Relaxed structures from a DFT study of an O vacancy holding one H in amorphous In-Ga-Zn oxide (In:Ga:Zn = 10:1:1)

They can include metastable forms and reference structures, such as a clean host or a free molecule. Learned potentials proposed many of the starting structures, and made any amorphous part.

A periodic cell (Ga6HIn60O104Zn6, charge +1), relaxed in r2SCAN:
177
Lattice="13.3139 0 0 0 13.3139 0 0 0 13.3139" pbc="T T T"
O 2.394 4.884 0.043
Zn 10.838 5.678 0.123
O 1.856 7.764 0.052
In 13.039 7.84 0.09
O 8.717 10.72 0.117
In 6.297 3.331 0.241
In 6.291 6.728 0.282
O 1.908 2.408 0.485
In 6.836 9.642 0.602
O 12.74 5.657 0.674
In 10.316 9.613 0.704
O 6.212 11.622 0.875
In 8.194 12.644 0.946
O 10.084 0.238 0.969
O 4.965 8.501 0.964
In 3.02 9.603 0.954
O 4.666 2.301 1.068
In 13.071 11.447 1.082
O 4.873 5.465 1.209
In 3.009 6.482 1.338
In 0.512 1.186 1.351
O 9.623 3.167 1.581
Ga 8.517 4.714 1.611
O 10.017 5.812 1.896
O 1.4 10.615 1.902
In 3.002 3.482 1.959
O 7.02 3.619 2.235
O 7.434 6.268 2.238
O 11.426 10.82 2.184
O 6.951 0.484 2.323
O 12.762 8.042 2.262
O 12.88 13.135 2.479
O 2.828 8.177 2.602
O 9.547 9.094 2.627
In 5.245 12.25 2.559
O 3.843 10.694 2.74
O 2.196 5.242 2.8
O 6.824 9.23 2.825
In 11.926 5.858 2.881
In 10.812 12.805 2.925
In 5.696 2.072 3
O 12.006 3.641 3.134
O 1.58 2.046 3.243
O 8.858 11.943 3.213
O 4.226 0.564 3.255
Ga 10.258 2.98 3.288
In 5.931 5.213 3.27
In 4.862 8.673 3.323
In 8.701 7.354 3.38
O 4.404 3.686 3.541
In 11.45 9.154 3.542
Ga 2.146 10.916 3.571
In 1.131 7.911 3.761
O 9.993 1.275 3.969
O 4.791 6.721 4.12
Ga 2.752 0.928 4.233
H 9.322 3.931 4.217
O 10.628 7.082 4.18
In 7.964 10.296 4.22
In 7.844 0.183 4.296
O 13.225 6.383 4.373
O 6.34 11.852 4.359
O 1.927 12.56 4.441
In 0.158 3.136 4.525
In 3.254 5.374 4.689
O 1.105 9.844 4.692
O 6.756 1.942 4.849
O 11.442 12.42 4.946
O 7.058 5.19 5.068
O 8.401 8.436 5.242
O 4.46 9.631 5.171
Zn 7.942 3.519 5.428
O 1.65 4.244 5.441
In 0.084 12.682 5.368
O 2.2 7.143 5.481
O 11.561 9.407 5.58
O 13.001 1.432 5.776
O 3.35 1.579 5.808
In 10.545 0.723 6.029
O 12.421 4.253 6.005
In 5.34 11.277 6.147
In 10.585 7.611 6.195
O 8.652 13.245 6.209
O 4.279 4.255 6.308
In 0.54 5.899 6.328
In 5.322 1.93 6.487
In 3.306 8.629 6.542
O 9.693 2.799 6.641
O 7.303 10.564 6.612
Zn 2.699 3.194 6.691
In 5.862 5.445 6.837
In 13.178 9.611 6.836
Ga 10.919 4.188 6.98
O 9.993 5.73 6.957
O 5.797 13.167 7.105
O 6.797 3.354 7.204
O 0.312 11.707 7.24
O 12.562 7.383 7.284
In 7.539 8.584 7.254
O 4.465 7.147 7.398
O 1.688 9.251 7.74
In 12.871 2.057 7.807
O 4.201 10.526 7.787
O 7.25 6.545 7.944
O 9.541 8.316 7.95
In 7.803 12.342 7.867
O 11.357 0.512 7.96
O 1.438 2.967 8.113
O 1.711 5.975 8.132
In 8.376 2.733 8.362
O 2.809 13.11 8.372
O 4.446 1.9 8.502
O 11.949 3.776 8.528
In 2.227 11.154 8.474
In 9.219 6.245 8.805
Ga 3.382 6.639 8.863
O 12.086 9.678 8.928
Zn 12.851 12.537 8.851
Zn 10.125 9.867 8.975
In 4.816 13.107 9.062
O 8.46 0.838 9.203
O 9.283 11.58 9.196
O 4.855 5.387 9.25
O 6.786 8.84 9.252
In 2.305 1.524 9.412
In 12.434 7.612 9.357
O 9.432 4.162 9.492
O 6.525 11.844 9.491
Zn 10.284 0.048 9.64
O 0.186 1.021 9.552
In 1.312 4.57 9.596
In 5.169 10.037 9.739
In 5.017 3.365 9.787
O 3.82 8.32 9.848
In 6.145 6.97 9.927
O 7.059 3.136 10.091
O 10.802 6.681 10.187
O 0.998 11.325 10.206
O 2.905 3.468 10.402
In 11.296 3.715 10.489
O 3.978 11.631 10.471
O 2.41 6.246 10.592
O 11.781 12.352 10.573
O 8.077 6.337 10.652
O 9.775 9.595 10.948
In 12.545 10.383 10.939
In 7.349 1.17 10.99
In 8.164 10.976 11.04
O 5.28 0.752 11.079
O 10.851 1.666 11.12
O 13.245 4.213 11.084
O 0.135 8.284 11.082
In 2.288 8.291 11.304
O 2.166 0.867 11.365
In 8.324 4.31 11.374
In 12.795 0.74 11.533
In 9.371 7.7 11.629
In 3.721 5.112 11.795
O 5.267 6.522 11.787
O 6.27 10.227 11.751
In 2.271 12.098 11.791
O 4.943 3.389 11.969
O 7.659 12.777 12.109
In 5.429 12.135 12.18
O 10.296 4.262 12.264
O 2.604 10.105 12.339
In 3.684 1.568 12.616
O 8.049 2.382 12.564
O 12.324 9.993 13.012
O 0.463 12.865 13.023
In 0.477 4.031 13.09
O 10.874 7.684 13.132
O 7.881 8.002 13.129
In 10.219 2.09 13.214
O 7.612 4.99 13.24
O 3.75 12.812 13.237
O 12.52 2.213 13.28

A periodic cell (Ga6HIn60O104Zn6, charge +1), relaxed in HSE06:
177
Lattice="13.3139 0 0 0 13.3139 0 0 0 13.3139" pbc="T T T"
O 2.393 4.894 0.037
Zn 10.839 5.686 0.143
O 1.824 7.759 0.055
In 13.016 7.852 0.114
In 6.297 3.339 0.238
O 8.697 10.707 0.163
In 6.275 6.726 0.27
O 1.915 2.419 0.489
In 6.782 9.655 0.556
O 12.741 5.67 0.672
In 10.29 9.614 0.74
O 4.907 8.498 0.916
In 2.987 9.605 0.946
O 6.195 11.648 0.86
In 8.187 12.637 0.941
O 10.056 0.253 0.977
O 4.674 2.304 1.061
In 13.052 11.454 1.06
O 4.874 5.482 1.198
In 0.519 1.192 1.32
In 3.009 6.488 1.335
O 9.64 3.18 1.588
Ga 8.516 4.715 1.619
O 10.029 5.806 1.927
O 1.382 10.639 1.882
In 3.004 3.476 1.964
O 7.016 3.613 2.225
O 11.421 10.805 2.187
O 6.956 0.459 2.347
O 7.451 6.261 2.261
O 12.733 8.036 2.283
O 12.849 13.148 2.401
O 2.797 8.18 2.589
In 5.261 12.217 2.581
O 9.527 9.073 2.673
O 6.736 9.303 2.734
O 3.816 10.7 2.735
O 2.216 5.237 2.789
In 11.926 5.868 2.911
In 10.815 12.818 2.922
In 5.698 2.054 2.99
O 4.237 0.54 3.248
O 1.581 2.045 3.243
O 12.001 3.67 3.187
O 8.876 11.948 3.218
Ga 10.261 2.984 3.3
In 5.93 5.207 3.262
In 4.832 8.682 3.306
In 8.714 7.307 3.432
O 4.418 3.677 3.517
In 11.441 9.156 3.558
Ga 2.118 10.933 3.552
In 1.131 7.918 3.776
O 10.01 1.281 3.978
O 4.774 6.723 4.054
In 7.963 10.262 4.097
Ga 2.764 0.928 4.22
H 9.311 3.938 4.217
O 10.62 7.083 4.232
In 7.839 0.154 4.308
O 13.217 6.411 4.399
O 6.363 11.814 4.369
O 1.9 12.576 4.422
In 0.166 3.141 4.544
In 3.262 5.38 4.675
O 1.099 9.845 4.669
O 6.74 1.908 4.846
O 11.475 12.463 4.935
O 7.031 5.177 5.07
O 8.262 8.46 5.183
O 4.463 9.617 5.17
Zn 7.903 3.497 5.424
O 1.659 4.251 5.426
In 0.098 12.716 5.407
O 2.212 7.142 5.476
O 11.593 9.385 5.588
O 13.054 1.452 5.801
O 3.379 1.587 5.789
In 10.533 0.719 6.035
O 12.451 4.258 6.045
In 10.683 7.577 6.24
In 5.373 11.232 6.161
O 8.649 13.247 6.214
O 4.267 4.306 6.291
In 0.573 5.897 6.337
In 5.336 1.874 6.501
In 3.321 8.616 6.538
O 9.704 2.795 6.662
Zn 2.717 3.201 6.677
O 7.291 10.558 6.701
In 5.862 5.436 6.848
In 13.198 9.63 6.836
Ga 10.939 4.167 7.003
O 10.046 5.726 6.997
O 5.794 13.138 7.114
O 6.793 3.321 7.204
In 7.546 8.573 7.238
O 0.326 11.711 7.239
O 12.607 7.389 7.32
O 4.468 7.154 7.415
O 1.707 9.28 7.7
In 12.894 2.05 7.823
O 4.209 10.524 7.791
O 11.386 0.506 7.942
O 7.269 6.531 7.927
O 9.549 8.316 7.904
In 7.8 12.331 7.864
O 1.46 2.958 8.12
O 1.73 5.955 8.14
In 8.379 2.747 8.372
O 2.827 13.109 8.386
O 4.471 1.893 8.514
In 2.253 11.157 8.462
O 11.94 3.728 8.552
In 9.223 6.248 8.81
Ga 3.389 6.641 8.876
Zn 12.885 12.539 8.867
O 12.082 9.693 8.95
Zn 10.115 9.861 8.976
In 4.828 13.096 9.074
O 8.467 0.856 9.21
O 4.872 5.376 9.229
O 6.743 8.801 9.233
O 9.284 11.591 9.177
In 2.322 1.524 9.413
In 12.414 7.641 9.377
O 9.44 4.165 9.505
O 6.534 11.834 9.498
Zn 10.291 0.021 9.601
O 0.198 1.029 9.575
In 1.334 4.563 9.601
In 5.158 10.017 9.732
In 5.03 3.363 9.791
In 6.16 6.939 9.917
O 3.779 8.332 9.86
O 7.067 3.145 10.102
O 10.774 6.741 10.186
O 1.015 11.343 10.181
O 2.926 3.474 10.394
In 11.301 3.696 10.507
O 3.99 11.617 10.468
O 2.424 6.237 10.599
O 11.791 12.345 10.572
O 8.082 6.331 10.651
O 9.663 9.588 10.916
In 12.597 10.397 10.943
In 7.368 1.175 10.995
In 8.123 10.998 10.998
O 5.315 0.741 11.073
O 13.249 4.228 11.075
O 0.134 8.295 11.078
O 10.856 1.672 11.153
In 2.273 8.28 11.319
O 2.219 0.868 11.351
In 8.333 4.315 11.382
In 12.769 0.732 11.532
In 9.334 7.719 11.641
O 6.255 10.245 11.744
In 3.723 5.098 11.798
O 5.282 6.48 11.766
In 2.286 12.105 11.773
O 4.944 3.378 11.971
O 7.677 12.776 12.102
In 5.432 12.149 12.171
O 10.298 4.276 12.263
O 2.535 10.109 12.344
In 3.698 1.563 12.623
O 8.049 2.391 12.565
O 12.307 10 13.003
O 0.455 12.87 12.994
In 0.48 4.051 13.08
O 10.842 7.709 13.143
O 7.832 8.005 13.118
In 10.214 2.095 13.228
O 7.615 4.992 13.247
O 3.75 12.814 13.206
O 12.533 2.235 13.277

A periodic cell (Ga6HIn60O104Zn6, charge -1), relaxed in r2SCAN:
177
Lattice="13.3139 0 0 0 13.3139 0 0 0 13.3139" pbc="T T T"
Zn 10.93 5.652 0.032
O 1.853 7.717 0.048
In 10.255 2.129 0.057
O 2.389 4.821 0.141
In 13.044 7.803 0.112
O 8.709 10.736 0.055
In 6.258 3.375 0.201
In 6.18 6.796 0.175
In 10.358 9.639 0.513
O 1.888 2.32 0.568
In 6.9 9.65 0.608
O 12.724 5.646 0.859
O 6.254 11.615 0.922
In 8.209 12.645 0.932
O 10.113 0.141 0.987
O 5.016 8.56 1.006
In 2.998 9.573 0.967
O 4.684 2.334 1.077
In 13.101 11.431 1.074
O 4.874 5.511 1.2
In 2.956 6.43 1.403
In 0.39 1.25 1.544
Ga 8.343 4.941 1.575
O 10.045 5.401 1.739
O 1.392 10.564 1.946
In 2.929 3.386 2.065
O 11.39 10.815 2.097
O 7.116 3.67 2.208
O 7.364 6.407 2.228
O 6.998 0.521 2.318
O 12.743 8.046 2.285
O 9.552 9 2.326
O 12.579 2.723 2.573
O 2.763 8.167 2.598
In 5.261 12.248 2.58
O 12.945 12.986 2.565
Ga 10.669 2.752 2.758
O 3.856 10.676 2.751
O 2.144 5.199 2.855
In 11.751 5.913 2.939
In 5.695 2.081 2.969
O 6.858 9.261 2.979
In 10.826 12.74 2.952
O 4.239 0.561 3.208
In 5.839 5.286 3.214
O 1.716 1.997 3.349
In 4.826 8.712 3.337
O 8.838 11.923 3.312
In 8.443 7.65 3.414
In 11.325 9.165 3.433
O 4.427 3.704 3.526
Ga 2.154 10.868 3.604
In 1.056 7.848 3.791
O 10.022 1.288 3.885
O 11.096 4.129 4.008
O 4.636 6.758 4.026
O 10.412 7.163 4.067
In 7.929 0.326 4.27
Ga 2.818 0.854 4.283
O 6.266 11.976 4.442
In 0.052 3.111 4.481
O 13.039 6.406 4.474
In 7.832 10.481 4.464
O 1.984 12.492 4.514
In 3.212 5.339 4.735
O 6.646 1.951 4.841
O 1.24 9.75 4.774
H 9.089 3.732 4.883
O 11.443 12.354 4.97
O 6.785 5.351 5.081
O 4.472 9.64 5.217
O 8.412 8.585 5.311
Zn 7.624 3.656 5.356
O 1.577 4.207 5.406
In 0.094 12.721 5.351
O 2.124 7.068 5.487
O 11.583 9.382 5.473
O 12.913 1.414 5.761
Ga 10.572 4.188 5.849
O 3.395 1.499 5.859
In 10.609 0.707 6.018
In 10.583 7.627 6.126
O 12.432 4.079 6.234
In 5.258 11.337 6.219
O 8.656 13.299 6.208
O 4.229 4.198 6.333
In 0.451 5.812 6.391
In 3.189 8.627 6.475
In 5.32 1.933 6.559
Zn 2.621 3.111 6.641
O 9.99 5.705 6.732
O 7.241 10.603 6.666
In 13.13 9.618 6.833
O 10.191 2.664 6.916
In 5.731 5.486 6.927
O 6.865 3.353 7.2
O 12.526 7.409 7.246
O 0.299 11.719 7.233
O 5.794 13.188 7.189
In 7.554 8.599 7.314
O 4.352 7.164 7.382
In 12.585 2.409 7.737
O 1.644 9.25 7.742
O 4.154 10.561 7.829
O 7.267 6.539 7.918
O 9.559 8.286 7.932
In 7.794 12.403 7.893
O 11.375 0.503 7.993
O 1.371 2.921 8.034
O 1.615 6.003 8.176
In 8.53 2.735 8.279
In 2.17 11.174 8.439
O 2.791 13.121 8.421
O 4.448 1.91 8.545
In 9.311 6.114 8.676
Zn 12.841 12.713 8.788
O 12.403 4.149 8.902
Ga 3.299 6.639 8.872
O 12.084 9.642 8.91
Zn 10.135 9.84 8.997
O 4.857 5.383 9.147
In 4.786 13.142 9.147
O 8.458 0.852 9.191
O 9.274 11.562 9.184
In 12.47 7.552 9.325
O 6.749 8.831 9.273
In 2.184 1.556 9.384
O 9.525 4.116 9.499
O 6.522 11.835 9.516
O 0.071 1.178 9.601
In 1.095 4.537 9.607
Zn 10.294 0.065 9.655
In 4.991 3.382 9.815
O 3.795 8.336 9.843
In 5.135 10.043 9.765
In 6.152 6.93 9.902
O 7.068 3.155 10.067
O 10.768 6.718 10.121
O 1.053 11.302 10.219
O 2.822 3.53 10.343
O 4.012 11.652 10.546
O 11.797 12.329 10.545
In 11.394 3.674 10.6
O 2.365 6.27 10.581
O 8.086 6.289 10.567
In 12.599 10.384 10.887
In 7.383 1.217 10.998
O 9.751 9.592 10.974
In 8.138 10.989 11.021
O 5.317 0.777 11.126
O 0.134 8.276 11.053
O 10.759 1.645 11.178
O 2.231 0.855 11.332
In 8.347 4.296 11.339
In 2.27 8.296 11.298
O 13.239 4.42 11.381
In 9.364 7.654 11.548
In 12.755 0.706 11.56
O 5.169 6.474 11.714
In 3.564 5.074 11.788
O 6.263 10.235 11.782
In 2.272 12.101 11.819
O 4.858 3.399 11.965
O 7.662 12.806 12.11
In 5.447 12.157 12.207
O 10.258 4.236 12.287
O 2.606 10.089 12.362
O 8.018 2.426 12.627
In 3.648 1.553 12.667
O 7.832 7.987 13.037
O 12.366 9.956 12.978
O 0.472 12.787 12.983
O 10.895 7.624 13.057
O 12.541 2.121 13.19
O 7.529 5.057 13.18
In 0.448 3.966 13.288
O 3.772 12.804 13.285

A periodic cell (Ga6HIn60O104Zn6, charge -1), relaxed in HSE06:
177
Lattice="13.3139 0 0 0 13.3139 0 0 0 13.3139" pbc="T T T"
Zn 10.931 5.697 0.05
O 1.82 7.725 0.044
In 10.265 2.18 0.132
O 2.401 4.845 0.116
O 8.703 10.721 0.091
In 6.278 3.361 0.184
In 6.153 6.797 0.166
In 13.025 7.838 0.151
O 1.912 2.343 0.601
In 6.878 9.66 0.595
In 10.362 9.666 0.56
O 12.725 5.668 0.861
In 2.987 9.59 0.941
O 6.249 11.632 0.909
In 8.202 12.649 0.897
O 10.078 0.155 1.008
O 4.989 8.582 0.979
In 13.102 11.481 1.022
O 4.716 2.33 1.068
O 4.859 5.548 1.215
In 2.943 6.445 1.39
In 0.376 1.398 1.644
Ga 8.338 4.96 1.568
O 10.007 5.535 1.733
O 1.405 10.63 1.88
In 2.977 3.409 2.055
O 11.431 10.83 2.107
O 7.125 3.674 2.193
O 7.018 0.495 2.335
O 7.359 6.41 2.252
O 12.735 8.073 2.3
O 9.574 9.049 2.38
O 12.907 13.051 2.43
O 2.747 8.178 2.574
In 5.274 12.229 2.589
O 12.547 2.792 2.732
O 3.846 10.68 2.745
Ga 10.632 2.774 2.829
O 2.192 5.196 2.849
O 6.838 9.271 2.937
In 10.831 12.75 2.942
In 5.717 2.064 2.96
In 11.714 5.909 2.974
O 4.249 0.55 3.185
In 5.842 5.288 3.215
In 4.815 8.716 3.314
O 1.742 2.025 3.369
In 8.471 7.655 3.385
O 8.871 11.914 3.393
O 4.463 3.691 3.506
In 11.353 9.2 3.464
Ga 2.125 10.89 3.558
In 1.053 7.864 3.782
O 10.029 1.275 3.912
O 10.871 4.224 4.01
O 4.647 6.767 4.019
O 10.428 7.212 4.089
In 7.94 0.307 4.284
Ga 2.845 0.853 4.273
In 7.819 10.452 4.435
O 6.262 11.947 4.443
O 13.064 6.395 4.45
O 1.957 12.516 4.475
In 0.135 3.091 4.561
In 3.226 5.361 4.733
O 1.18 9.781 4.695
O 6.622 1.901 4.84
O 11.508 12.397 4.943
H 9.091 3.45 5.068
O 6.772 5.303 5.087
O 4.465 9.619 5.207
O 8.339 8.562 5.28
Zn 7.589 3.621 5.372
O 1.613 4.238 5.438
In 0.13 12.73 5.43
O 2.126 7.088 5.469
O 11.582 9.378 5.506
O 12.975 1.414 5.809
O 3.415 1.508 5.846
Ga 10.576 4.166 5.881
In 10.62 0.684 6.025
In 10.599 7.606 6.138
O 8.661 0.011 6.234
O 12.442 4.088 6.194
In 5.269 11.296 6.212
O 4.234 4.227 6.317
In 0.463 5.832 6.38
In 3.219 8.598 6.477
In 5.335 1.878 6.57
Zn 2.658 3.125 6.668
O 10 5.689 6.75
O 7.24 10.582 6.655
In 13.124 9.619 6.849
In 5.739 5.468 6.934
O 10.285 2.633 6.991
O 6.864 3.289 7.234
O 0.328 11.698 7.243
O 5.779 13.148 7.19
O 12.533 7.404 7.271
In 7.544 8.576 7.293
O 4.354 7.141 7.392
O 1.657 9.262 7.682
In 12.578 2.384 7.758
O 4.159 10.543 7.815
O 7.271 6.518 7.911
O 9.543 8.268 7.895
In 7.766 12.382 7.866
O 11.441 0.431 7.967
O 1.371 2.884 8.034
O 1.633 5.966 8.16
In 8.556 2.716 8.287
In 2.196 11.166 8.404
O 2.799 13.117 8.429
O 4.467 1.896 8.55
In 9.303 6.109 8.68
O 12.404 4.103 8.914
Ga 3.298 6.622 8.878
O 12.072 9.659 8.923
Zn 12.922 12.699 8.859
Zn 10.119 9.804 8.989
O 9.238 11.521 9.119
O 8.496 0.839 9.202
O 4.869 5.362 9.155
O 6.694 8.794 9.232
In 4.788 13.134 9.159
In 12.433 7.588 9.342
In 2.182 1.548 9.394
O 9.519 4.118 9.5
O 6.517 11.807 9.496
Zn 10.287 13.231 9.526
In 1.094 4.518 9.586
O 0.072 1.183 9.664
In 5.011 3.358 9.82
O 3.75 8.341 9.837
In 5.112 10.018 9.754
In 6.158 6.901 9.894
O 7.083 3.14 10.089
O 10.739 6.755 10.112
O 1.029 11.354 10.139
O 2.832 3.541 10.313
O 4.013 11.633 10.527
In 11.391 3.7 10.624
O 2.363 6.264 10.575
O 8.083 6.289 10.571
O 11.747 12.322 10.55
O 9.639 9.573 10.926
In 12.63 10.417 10.899
In 7.425 1.209 11.004
O 0.132 8.311 11.027
In 8.093 10.985 10.974
O 5.37 0.75 11.112
O 2.332 0.854 11.312
O 10.781 1.73 11.301
In 8.35 4.3 11.342
In 2.249 8.278 11.299
O 13.248 4.436 11.362
In 12.67 0.721 11.592
In 9.331 7.664 11.569
O 5.163 6.463 11.701
In 3.568 5.059 11.759
O 6.248 10.24 11.772
In 2.27 12.104 11.772
O 4.856 3.385 11.964
O 7.683 12.782 12.086
In 5.444 12.154 12.189
O 10.246 4.314 12.276
O 2.563 10.087 12.336
O 8.022 2.427 12.63
In 3.663 1.535 12.696
O 0.429 12.693 12.805
O 7.794 7.984 13.049
O 12.343 9.969 12.971
O 10.879 7.677 13.051
O 7.509 5.058 13.178
O 12.587 2.171 13.26
In 0.47 4.014 13.259
O 3.773 12.786 13.252

A periodic cell (Ga6In60O105Zn6), relaxed in r2SCAN:
177
Lattice="13.3139 0 0 0 13.3139 0 0 0 13.3139" pbc="T T T"
O 2.455 4.822 0.134
Zn 10.874 5.667 0.099
O 1.86 7.711 0.088
In 13.052 7.816 0.123
O 8.721 10.711 0.109
In 6.282 3.348 0.262
In 6.318 6.676 0.294
O 1.826 2.36 0.627
In 6.867 9.592 0.603
In 10.36 9.618 0.622
O 12.711 5.618 0.836
O 6.219 11.559 0.913
O 10.074 0.235 1.011
O 4.996 8.42 1.023
In 3.025 9.526 1
In 8.198 12.616 0.955
O 4.672 2.267 1.087
In 13.118 11.472 1.052
O 4.93 5.394 1.244
In 3.064 6.431 1.379
O 9.745 3.206 1.548
Ga 8.552 4.692 1.646
In 0.284 1.436 1.69
O 9.962 5.914 1.803
O 1.403 10.567 1.899
In 3.023 3.42 2.029
O 11.448 10.839 2.127
O 6.967 0.423 2.348
O 7.08 3.561 2.264
O 7.425 6.229 2.279
O 12.76 8.03 2.312
O 9.573 9.13 2.529
O 12.911 13.057 2.519
In 5.25 12.168 2.595
O 2.816 8.106 2.654
O 3.842 10.613 2.789
O 12.414 2.865 2.85
O 2.24 5.206 2.858
O 6.866 9.167 2.873
In 10.818 12.759 2.939
In 5.713 2.014 2.999
In 11.729 5.894 2.952
Ga 10.558 2.806 3.122
O 4.267 0.49 3.283
In 5.951 5.156 3.312
In 8.674 7.448 3.297
O 8.871 11.893 3.272
O 1.713 2.01 3.376
In 4.879 8.615 3.358
In 11.453 9.235 3.519
O 4.448 3.627 3.576
Ga 2.11 10.822 3.587
In 1.069 7.757 3.764
O 9.953 1.27 3.954
O 10.408 4.356 4.105
O 4.81 6.674 4.164
O 10.613 7.258 4.155
In 7.857 0.142 4.316
Ga 2.815 0.819 4.292
In 7.938 10.291 4.304
O 13.175 6.135 4.377
O 6.329 11.809 4.412
O 1.955 12.463 4.49
In 0.231 3.089 4.584
In 3.251 5.355 4.744
O 1.051 9.737 4.672
O 6.702 1.839 4.883
O 11.438 12.443 4.968
O 7.05 5.091 5.117
O 4.49 9.557 5.221
O 8.394 8.421 5.263
In 0.092 12.707 5.365
Zn 7.768 3.395 5.507
O 1.629 4.244 5.536
O 2.13 7.087 5.497
O 11.505 9.52 5.572
O 13.032 1.406 5.823
O 3.387 1.493 5.864
Ga 10.587 4.322 5.939
In 10.547 0.763 6.014
O 12.376 3.998 6.186
In 10.515 7.74 6.18
In 5.336 11.215 6.211
O 8.672 13.224 6.231
O 4.272 4.247 6.308
O 9.509 2.85 6.447
In 0.477 5.849 6.417
In 3.261 8.574 6.543
In 5.327 1.809 6.566
Zn 2.749 3.139 6.696
O 7.315 10.527 6.652
O 10.015 5.793 6.806
In 13.132 9.629 6.83
In 5.842 5.404 6.902
O 12.533 7.42 7.218
O 5.811 13.093 7.173
O 6.729 3.271 7.302
In 7.53 8.537 7.3
O 0.253 11.746 7.26
O 4.419 7.102 7.405
O 1.657 9.27 7.684
In 12.784 2.411 7.766
O 4.186 10.502 7.837
O 7.3 6.476 7.948
In 7.831 12.32 7.901
O 11.275 0.814 7.973
O 9.527 8.312 7.99
O 1.502 2.957 8.085
O 1.624 6.065 8.222
In 8.432 2.736 8.357
O 2.812 13.077 8.425
In 2.185 11.143 8.459
O 4.45 1.845 8.559
In 9.334 6.14 8.737
Zn 12.767 12.77 8.712
O 12.484 4.198 8.838
Ga 3.359 6.614 8.906
O 12.105 9.628 8.935
Zn 10.158 9.86 9.018
In 4.817 13.061 9.131
O 8.441 0.84 9.211
O 4.876 5.352 9.216
O 9.335 11.6 9.214
In 12.521 7.552 9.324
O 6.747 8.769 9.273
In 2.27 1.522 9.402
O 0.136 1.155 9.514
O 9.554 4.093 9.465
O 6.562 11.776 9.522
In 1.197 4.548 9.633
Zn 10.298 0.125 9.69
In 5.022 3.336 9.809
In 5.149 9.984 9.79
In 6.195 6.88 9.947
O 3.796 8.299 9.859
O 7.089 3.156 10.108
O 10.833 6.692 10.147
O 1.14 11.147 10.265
O 2.891 3.481 10.391
In 11.429 3.76 10.533
O 4.036 11.617 10.541
O 11.862 12.375 10.451
O 2.422 6.227 10.63
O 8.144 6.271 10.612
In 12.614 10.409 10.908
In 7.342 1.175 11.008
O 9.741 9.588 10.969
In 8.148 10.974 11.039
O 5.293 0.729 11.107
O 10.875 1.667 11.096
O 0.154 8.247 11.082
O 0.001 4.266 11.338
In 2.282 8.28 11.327
O 2.143 0.849 11.369
In 8.382 4.277 11.379
In 12.889 0.754 11.533
In 9.404 7.662 11.585
In 3.681 5.054 11.805
O 5.298 6.419 11.795
O 6.279 10.191 11.79
In 2.291 12.04 11.83
O 4.923 3.336 11.989
O 7.653 12.773 12.132
In 5.436 12.11 12.223
O 10.326 4.259 12.251
O 2.761 10.046 12.38
O 8.067 2.363 12.585
In 3.632 1.538 12.662
O 0.443 12.669 12.843
O 12.351 9.965 12.991
O 10.919 7.663 13.082
O 7.9 7.954 13.11
In 10.239 2.055 13.173
O 12.488 2.121 13.277
In 0.492 4.01 13.272
O 7.646 4.953 13.26
O 3.757 12.799 13.268
